Relaxed structures from a DFT study of C on Al's site next to interstitial O in Al2O3 (R-3c)

They can include metastable forms, forms that only their symmetry keeps from distorting, and reference structures, such as a clean host or a free molecule. Many lattices were held, and may come from another functional. Learned potentials proposed many of the starting structures, and made any amorphous part.

A supercell with the defect (31 Al, 1 C and 49 O atoms, charge +2, net moment 1 μB), relaxed in r2SCAN:
81
Lattice="4.7596 8.2438 0 9.5191 0 0 4.7596 -2.7479 -8.6642" pbc="T T T"
Al 9.52 0.015 -8.417
Al 11.943 4.063 -8.369
Al 16.628 4.097 -8.408
Al 14.292 0.053 -8.344
O 5.673 -1.381 -7.638
O 10.422 -1.364 -7.552
O 7.881 -0.111 -7.565
O 12.616 -0.122 -7.565
O 10.259 1.493 -7.576
O 15.019 1.517 -7.572
O 8.068 2.744 -7.559
O 12.832 2.719 -7.569
O 10.253 4.032 -7.644
O 14.997 4.018 -7.571
O 12.604 5.609 -7.623
O 17.365 5.607 -7.604
Al 9.503 5.499 -6.776
Al 14.258 5.494 -6.767
Al 7.148 1.383 -6.725
Al 11.891 1.362 -6.731
Al 7.118 -1.376 -6.254
Al 14.289 2.733 -6.253
Al 9.508 2.755 -6.255
Al 11.888 -1.37 -6.214
O 6.384 0.123 -5.481
O 4.036 -1.492 -5.437
O 8.795 -1.537 -5.409
O 8.608 1.401 -5.412
O 13.356 1.358 -5.43
O 6.41 2.65 -5.402
O 11.152 2.609 -5.391
O 8.797 4.245 -5.438
O 13.522 4.202 -5.442
O 10.976 5.485 -5.444
O 11.127 0.105 -5.348
O 15.716 5.517 -5.349
Al 4.787 -0.013 -4.59
Al 9.402 -0.016 -4.603
Al 7.163 4.122 -4.576
Al 11.869 4.105 -4.58
Al 14.212 5.364 -4.167
Al 7.122 1.397 -4.094
Al 11.986 1.363 -4.132
Al 9.542 5.508 -4.132
O 7.99 -0.009 -3.421
O 3.358 -0.018 -3.291
O 5.489 1.281 -3.253
O 7.881 2.881 -3.252
O 10.447 4.128 -3.269
O 7.896 5.366 -3.261
O 12.633 5.377 -3.27
O 10.258 6.982 -3.268
O 12.625 2.854 -3.247
O 5.677 4.15 -3.226
O 10.317 1.245 -3.061
O 15.063 7.276 -2.997
Al 11.939 6.94 -2.488
Al 4.757 2.745 -2.396
Al 9.512 2.86 -2.393
Al 7.319 6.816 -2.403
C 10.301 0.165 -2.177
Al 4.806 0.021 -1.939
Al 7.118 4.12 -1.921
Al 11.914 4.142 -1.926
O 1.858 0.043 -1.336
O 9.251 0.271 -1.212
O 6.436 -0.11 -1.093
O 4.06 1.498 -1.074
O 8.683 1.578 -1.148
O 6.221 2.76 -1.064
O 10.952 2.773 -1.067
O 4.038 4.002 -1.074
O 8.771 3.992 -1.063
O 11.152 5.592 -1.093
O 6.442 5.659 -1.085
O 13.205 6.622 -1.097
O 8.628 6.875 -1.068
Al 7.042 1.363 -0.177
Al 2.425 1.46 -0.214
Al 4.8 5.455 -0.211
Al 9.536 5.494 -0.232

A supercell with the defect (31 Al, 1 C and 49 O atoms, charge +2, net moment 1 μB), relaxed in HSE06:
81
Lattice="4.7596 8.2438 0 9.5191 0 0 4.7596 -2.7479 -8.6642" pbc="T T T"
Al 9.522 0.011 -8.416
Al 11.945 4.063 -8.365
Al 16.623 4.098 -8.399
Al 14.296 0.051 -8.342
O 5.673 -1.383 -7.638
O 10.426 -1.367 -7.554
O 7.883 -0.113 -7.564
O 12.618 -0.125 -7.566
O 10.26 1.488 -7.572
O 15.019 1.518 -7.572
O 8.07 2.743 -7.557
O 12.832 2.717 -7.57
O 10.254 4.028 -7.642
O 14.993 4.018 -7.571
O 12.604 5.609 -7.622
O 17.366 5.604 -7.605
Al 9.503 5.498 -6.777
Al 14.257 5.495 -6.77
Al 7.149 1.382 -6.727
Al 11.893 1.36 -6.731
Al 7.117 -1.377 -6.253
Al 14.288 2.732 -6.253
Al 11.886 -1.371 -6.212
Al 9.507 2.754 -6.248
O 6.38 0.123 -5.486
O 4.034 -1.494 -5.437
O 8.796 -1.541 -5.41
O 8.607 1.4 -5.412
O 13.354 1.358 -5.43
O 6.409 2.65 -5.402
O 11.151 2.608 -5.389
O 8.796 4.245 -5.436
O 13.518 4.2 -5.443
O 10.975 5.485 -5.443
O 15.714 5.514 -5.35
O 11.126 0.104 -5.347
Al 4.785 -0.013 -4.592
Al 9.4 -0.019 -4.603
Al 7.162 4.122 -4.575
Al 11.865 4.104 -4.58
Al 14.209 5.355 -4.171
Al 7.12 1.399 -4.095
Al 11.985 1.364 -4.128
Al 9.538 5.508 -4.131
O 7.982 -0.013 -3.436
O 3.36 -0.016 -3.291
O 5.489 1.281 -3.253
O 7.881 2.882 -3.251
O 10.447 4.132 -3.267
O 7.892 5.37 -3.259
O 12.635 5.379 -3.269
O 10.254 6.982 -3.269
O 12.626 2.857 -3.246
O 5.676 4.15 -3.227
O 10.321 1.252 -3.054
O 15.062 7.295 -2.985
Al 11.932 6.944 -2.498
Al 4.758 2.746 -2.396
Al 9.514 2.864 -2.39
Al 7.314 6.824 -2.401
C 10.297 0.18 -2.172
Al 4.805 0.023 -1.938
Al 7.12 4.122 -1.919
Al 11.917 4.144 -1.923
O 1.854 0.055 -1.336
O 9.232 0.275 -1.254
O 6.439 -0.11 -1.095
O 4.064 1.5 -1.073
O 8.702 1.565 -1.143
O 6.223 2.761 -1.064
O 10.957 2.781 -1.062
O 4.042 4.003 -1.071
O 8.773 3.992 -1.062
O 11.161 5.598 -1.09
O 6.442 5.66 -1.082
O 13.204 6.612 -1.093
O 8.626 6.877 -1.068
Al 7.047 1.364 -0.181
Al 2.426 1.461 -0.217
Al 4.81 5.445 -0.2
Al 9.537 5.493 -0.237

A supercell with the defect (31 Al, 1 C and 49 O atoms, charge +2, net moment 1 μB), relaxed in PBEsol:
81
Lattice="4.7596 8.2438 0 9.5191 0 0 4.7596 -2.7479 -8.6642" pbc="T T T"
Al 9.519 0.02 -8.413
Al 11.941 4.064 -8.368
Al 16.638 4.095 -8.419
Al 14.291 0.057 -8.338
O 5.672 -1.38 -7.639
O 7.88 -0.109 -7.563
O 12.615 -0.124 -7.567
O 10.259 1.499 -7.58
O 15.021 1.52 -7.571
O 8.07 2.745 -7.561
O 12.835 2.718 -7.57
O 10.253 4.034 -7.643
O 15 4.017 -7.572
O 12.602 5.612 -7.624
O 17.362 5.611 -7.601
O 10.419 -1.359 -7.547
Al 9.502 5.5 -6.777
Al 14.259 5.492 -6.768
Al 7.151 1.387 -6.726
Al 11.89 1.363 -6.735
Al 7.12 -1.375 -6.251
Al 14.291 2.736 -6.25
Al 9.512 2.758 -6.261
Al 11.889 -1.37 -6.211
O 6.389 0.126 -5.477
O 4.039 -1.492 -5.435
O 8.795 -1.536 -5.408
O 8.609 1.405 -5.411
O 13.358 1.356 -5.432
O 6.411 2.648 -5.402
O 11.154 2.607 -5.391
O 8.799 4.247 -5.44
O 13.525 4.207 -5.443
O 10.977 5.485 -5.446
O 11.128 0.107 -5.349
O 15.717 5.521 -5.346
Al 4.789 -0.012 -4.59
Al 9.404 -0.012 -4.61
Al 7.164 4.121 -4.58
Al 11.874 4.106 -4.584
Al 14.218 5.378 -4.156
Al 7.123 1.393 -4.091
Al 11.986 1.363 -4.132
Al 9.547 5.508 -4.13
O 8.002 -0.006 -3.408
O 3.355 -0.021 -3.289
O 5.486 1.279 -3.254
O 7.88 2.878 -3.252
O 10.45 4.126 -3.272
O 7.901 5.356 -3.262
O 12.631 5.374 -3.271
O 10.26 6.984 -3.265
O 12.622 2.854 -3.247
O 5.68 4.15 -3.225
O 10.311 1.234 -3.064
O 15.059 7.264 -3.003
Al 11.948 6.935 -2.476
Al 4.755 2.745 -2.4
Al 9.513 2.859 -2.4
Al 7.323 6.805 -2.408
C 10.302 0.151 -2.19
Al 4.806 0.02 -1.937
Al 7.117 4.117 -1.918
Al 11.912 4.144 -1.925
O 1.853 0.034 -1.34
O 9.262 0.278 -1.181
O 8.676 1.562 -1.164
O 6.433 -0.109 -1.09
O 4.058 1.497 -1.075
O 6.219 2.757 -1.064
O 10.945 2.768 -1.069
O 4.037 3.999 -1.076
O 8.769 3.984 -1.06
O 11.142 5.592 -1.1
O 6.444 5.659 -1.088
O 13.213 6.643 -1.102
O 8.624 6.877 -1.066
Al 7.035 1.362 -0.173
Al 2.424 1.46 -0.215
Al 4.787 5.47 -0.229
Al 9.536 5.495 -0.232

A supercell with the defect (31 Al, 1 C and 49 O atoms, charge +2, net moment 1 μB), relaxed in RPBE:
81
Lattice="4.7596 8.2438 0 9.5191 0 0 4.7596 -2.7479 -8.6642" pbc="T T T"
Al 9.519 0.019 -8.414
Al 11.941 4.065 -8.37
Al 16.636 4.095 -8.417
Al 14.29 0.056 -8.34
O 5.669 -1.38 -7.639
O 7.882 -0.106 -7.562
O 12.616 -0.121 -7.566
O 10.261 1.495 -7.58
O 15.023 1.516 -7.571
O 8.066 2.745 -7.561
O 12.83 2.72 -7.57
O 10.254 4.038 -7.646
O 15.002 4.021 -7.571
O 12.604 5.609 -7.624
O 17.362 5.606 -7.6
O 10.415 -1.36 -7.546
Al 9.502 5.501 -6.777
Al 14.259 5.493 -6.766
Al 7.151 1.387 -6.726
Al 11.89 1.363 -6.734
Al 7.12 -1.375 -6.25
Al 9.512 2.759 -6.26
Al 11.889 -1.369 -6.21
Al 14.291 2.737 -6.25
O 6.387 0.123 -5.477
O 4.038 -1.488 -5.437
O 8.793 -1.531 -5.408
O 8.613 1.407 -5.411
O 13.362 1.357 -5.432
O 11.151 2.611 -5.391
O 6.409 2.653 -5.401
O 8.796 4.244 -5.441
O 13.525 4.206 -5.44
O 10.981 5.484 -5.447
O 11.126 0.104 -5.35
O 15.721 5.524 -5.343
Al 4.789 -0.013 -4.591
Al 9.404 -0.011 -4.608
Al 7.163 4.122 -4.58
Al 11.876 4.107 -4.584
Al 14.22 5.384 -4.153
Al 7.123 1.394 -4.09
Al 11.986 1.363 -4.133
Al 9.547 5.508 -4.132
O 7.998 -0.006 -3.407
O 3.352 -0.022 -3.292
O 5.488 1.283 -3.254
O 7.882 2.876 -3.253
O 10.447 4.126 -3.273
O 7.904 5.36 -3.263
O 12.633 5.379 -3.271
O 10.261 6.98 -3.266
O 12.624 2.85 -3.247
O 5.676 4.153 -3.223
O 10.31 1.234 -3.07
O 15.058 7.251 -3.007
Al 11.945 6.936 -2.479
Al 4.755 2.746 -2.4
Al 9.513 2.859 -2.399
Al 7.324 6.805 -2.409
C 10.301 0.147 -2.188
Al 4.806 0.02 -1.937
Al 7.117 4.117 -1.918
Al 11.912 4.144 -1.925
O 1.856 0.032 -1.337
O 9.261 0.271 -1.177
O 8.668 1.569 -1.162
O 6.432 -0.107 -1.091
O 4.056 1.493 -1.074
O 6.222 2.758 -1.064
O 10.949 2.768 -1.07
O 4.034 4.001 -1.075
O 8.768 3.991 -1.061
O 11.14 5.589 -1.1
O 6.442 5.656 -1.089
O 13.216 6.634 -1.105
O 8.63 6.876 -1.067
Al 7.034 1.362 -0.172
Al 2.424 1.461 -0.214
Al 4.792 5.466 -0.225
Al 9.535 5.495 -0.232

A supercell with the defect (75 Al, 1 C and 115 O atoms, charge +2, net moment 1 μB), relaxed in r2SCAN:
191
Lattice="4.7596 10.9917 -4.3321 7.1393 -9.6178 -4.3321 -11.8989 -1.374 -4.3321" pbc="T T T"
Al -0.008 0.004 -11.091
Al -0.01 -2.739 -10.573
Al -2.378 1.386 -10.602
Al 2.382 1.375 -10.597
O -3.133 -5.413 -9.768
O 1.652 -2.866 -9.751
O 4.04 -1.265 -9.753
O -3.288 0.031 -9.758
O 1.464 -0.015 -9.765
O 6.221 -0.001 -9.754
O -3.103 2.867 -9.75
O -0.942 -4.096 -9.68
O -3.097 -2.901 -9.735
O -0.77 -1.268 -9.68
O -0.738 1.239 -9.711
O 4.028 1.26 -9.75
O 1.649 2.851 -9.742
O -0.919 4.121 -9.75
O -3.108 5.385 -9.747
Al -4.798 -5.512 -8.91
Al 0.01 -5.499 -8.899
Al -2.496 -1.381 -8.943
Al 2.411 -1.391 -8.916
Al 7.138 -1.378 -8.913
Al 4.76 2.745 -8.903
Al -4.751 2.756 -8.909
Al 0.001 2.754 -8.906
Al -2.4 6.871 -8.904
Al -2.453 -4.253 -8.505
Al 0.092 -0.004 -8.478
Al -4.756 -8.244 -8.418
Al 2.407 -4.13 -8.443
Al -4.787 0.021 -8.446
Al 4.77 0.005 -8.424
Al 9.518 0.002 -8.437
Al -2.381 4.137 -8.437
Al 2.379 4.104 -8.414
Al -4.768 8.243 -8.423
O -3.909 -1.377 -7.753
O -3.844 -9.617 -7.578
O -6.404 -8.361 -7.577
O -1.665 -8.348 -7.577
O -4.031 -6.751 -7.581
O 0.716 -6.753 -7.574
O -6.217 -5.493 -7.585
O -1.466 -5.463 -7.559
O 3.307 -5.503 -7.586
O 0.751 -4.252 -7.589
O -4.026 -4.229 -7.598
O 5.493 -4.237 -7.582
O -6.415 -2.627 -7.591
O 3.123 -2.646 -7.582
O 7.869 -2.634 -7.587
O 0.982 -1.39 -7.62
O 5.686 -1.379 -7.594
O 10.438 -1.368 -7.573
O -6.421 -0.104 -7.587
O 3.125 -0.107 -7.582
O 7.879 -0.115 -7.583
O -4.016 1.498 -7.589
O 0.732 1.474 -7.574
O 5.491 1.497 -7.597
O 10.25 1.483 -7.587
O -6.215 2.745 -7.574
O 3.306 2.75 -7.578
O 8.066 2.747 -7.592
O -1.45 2.755 -7.588
O -4.028 4.011 -7.576
O 0.73 4.002 -7.574
O 5.491 4.011 -7.578
O -6.428 5.608 -7.568
O -1.654 5.609 -7.58
O 3.119 5.606 -7.577
O -3.845 6.87 -7.584
O 0.929 6.859 -7.551
O -6.426 8.131 -7.571
O -1.667 8.132 -7.58
O -4.04 9.732 -7.586
O -1.581 -0.126 -7.396
O -1.59 -2.338 -7.321
Al -4.732 -2.67 -6.818
Al 9.513 -2.747 -6.776
Al 7.136 1.377 -6.756
Al -7.133 -6.87 -6.742
Al -2.391 -6.873 -6.724
Al 2.375 -6.867 -6.734
Al 0.183 -2.803 -6.726
Al 4.771 -2.752 -6.743
Al -7.141 1.37 -6.736
Al 2.396 1.38 -6.735
Al -2.394 1.489 -6.727
Al -4.766 5.5 -6.747
Al -0.007 5.489 -6.732
Al 4.766 5.478 -6.716
Al -2.396 9.615 -6.731
C -1.594 -1.203 -6.508
Al -4.762 -5.488 -6.259
Al 4.759 -5.494 -6.252
Al -7.143 -1.378 -6.267
Al 7.123 -1.371 -6.27
Al 2.428 -1.346 -6.261
Al -9.519 2.733 -6.265
Al -4.789 2.758 -6.263
Al 0.02 2.757 -6.253
Al 4.768 2.751 -6.258
Al -2.377 6.864 -6.26
Al 2.377 -9.615 -6.237
Al 0.003 -5.511 -6.243
Al 2.365 6.856 -6.237
Al 7.146 6.867 -6.246
O -0.517 -1.321 -5.669
O -2.648 -1.104 -5.551
O 6.387 0.129 -5.473
O -3.216 0.203 -5.482
O 4.036 -9.73 -5.433
O 1.649 -8.125 -5.419
O 6.406 -8.137 -5.424
O -0.925 -6.865 -5.409
O 3.836 -6.871 -5.421
O -3.105 -5.621 -5.405
O 1.654 -5.601 -5.413
O 6.405 -5.618 -5.41
O -5.508 -4.026 -5.42
O -0.694 -3.962 -5.412
O 4.042 -4.01 -5.415
O -3.461 -3.004 -5.423
O -8.068 -2.746 -5.417
O 1.491 -2.742 -5.396
O 6.219 -2.747 -5.42
O -10.257 -1.493 -5.421
O -5.479 -1.486 -5.431
O 4.045 -1.485 -5.417
O -7.871 0.115 -5.414
O 1.68 0.129 -5.412
O -10.444 1.368 -5.413
O -5.694 1.379 -5.407
O -0.948 1.393 -5.397
O 3.847 1.384 -5.414
O -7.877 2.648 -5.404
O -3.127 2.618 -5.399
O 1.656 2.636 -5.41
O 6.417 2.647 -5.419
O -5.492 4.236 -5.415
O -0.733 4.227 -5.416
O 4.034 4.236 -5.409
O -3.301 5.49 -5.419
O 1.457 5.486 -5.404
O 6.217 5.5 -5.402
O -0.728 6.751 -5.416
O 4.024 6.764 -5.422
O 1.654 8.359 -5.432
O 6.401 8.358 -5.419
O 3.834 9.61 -5.434
Al 4.758 -8.241 -4.577
Al 2.419 -4.14 -4.561
Al -9.523 -0.007 -4.577
Al 4.77 0.005 -4.583
Al -2.373 4.139 -4.566
Al 2.382 4.121 -4.569
Al 4.755 8.24 -4.568
Al -2.34 -4.177 -4.535
Al -4.873 -0.01 -4.522
Al 0.056 0.088 -4.537
Al 2.38 -6.873 -4.088
Al -4.8 -2.779 -4.072
Al 4.761 -2.737 -4.089
Al -7.171 1.389 -4.087
Al 2.413 1.385 -4.089
Al 0.003 5.493 -4.09
Al 4.763 5.493 -4.083
Al 0.055 -2.813 -4.025
Al -2.368 1.429 -4.018
O -1.646 -2.835 -3.321
O -4.039 -1.264 -3.288
O 0.711 -1.263 -3.288
O -1.463 -0.002 -3.295
O -4.039 1.255 -3.254
O 3.117 -5.389 -3.249
O 0.942 -4.15 -3.229
O 3.108 -2.862 -3.247
O -6.242 0.007 -3.239
O 3.3 0 -3.249
O 0.741 1.269 -3.242
O -1.64 2.879 -3.234
O 3.112 2.868 -3.243
O 0.926 4.119 -3.248
O 3.115 5.389 -3.239
Al -2.388 -1.376 -2.431
Al 2.383 -1.373 -2.408
Al 0.011 2.757 -2.391
Al -0.005 -0.002 -1.91
